Relaxed point defects in ScTi2NbN4 (Cmmm)

Each is one defect in a periodic cell, named by the atoms that it adds and removes. Nearby atoms may have rearranged, and its site needn't be the most stable one. Unless it was free, the lattice is the bulk crystal's, which may come from another functional.

One interstitial H atom (HN8Nb2Sc2Ti4), relaxed in r2SCAN with the lattice free:
17
Lattice="0 0.0268 6.1458 3.1291 4.3581 -3.0539 -3.1291 4.3581 -3.0539" pbc="T T T"
Nb 0.004 4.38 -3.054
N 0.004 6.573 -3.053
N -1.555 4.388 -1.535
N 1.562 4.388 -1.535
Ti -1.341 6.548 -1.394
Ti 1.348 6.548 -1.394
N 0.004 2.28 -0.098
Sc 0.004 0.039 -0.025
Nb 0.004 4.534 -0.003
N 0.004 6.689 0.111
H 0.004 1.958 0.886
N -1.552 4.385 1.548
N 1.559 4.385 1.548
Ti -1.469 6.568 1.503
Ti 1.476 6.568 1.503
Sc 0.004 0.058 3.058
N 0.004 2.246 3.06
